Hexagonal SbAl2As3 from first principles

This crystal was derived from SbGa2As3 (P-6m2; itself a randomly generated crystal) by replacing Ga by Al.

Method
We optimised the atoms and lattice with plane-wave LDA in VASP, keeping the symmetry. For comparison we relaxed it with the machine-learned potential PET-OMat-S.

Computing times, on virtual CPUs of a shared server
Method | k-points | One run
LDA (VASP) | 12×12×4 | 67 s on 1 CPU
PET-OMat-S | n/a | under 1 s on 1 CPU
One run is the wall time to compute the 6-atom cell from scratch, at fixed geometry with those k-points, plus any analysis of its bands, orbitals and charges, which differs between methods.

A machine-learned potential finds that this structure, once disturbed, distorts and gains at least 86 meV per atom. The density of states is a broadened average over interpolated bands, and can be 20% or more from the value at the Fermi level itself.

Structure
The crystal is hexagonal (P-6m2). Its primitive cell in extended XYZ format, in Å:
6
Lattice="3.7546 0 0 -1.8773 3.2516 0 0 0 9.7251" pbc="T T T"
Al 1.877 1.084 1.48
Al 1.877 1.084 8.245
As 0 0 0
As 0 2.168 6.802
As 0 2.168 2.923
Sb 1.877 1.084 4.863

Properties
Property | LDA | PET-OMat-S
Formation energy (eV/atom) | −0.110 | −0.046
Volume per atom (Å³) | 19.79 | 20.93
Bulk modulus (GPa) | n/a | 69
Density of states at E_F (states/eV per atom) | 0.33 | n/a

It has no band gap in LDA. With 16×16×5 k-points in place of 12×12×4, LDA gives a density of states at E_F of 0.28 states/eV per atom.

Stability
At 0 K, PET-OMat-S finds it unstable, with imaginary vibration in a supercell of 24 atoms (down to 62i cm⁻¹).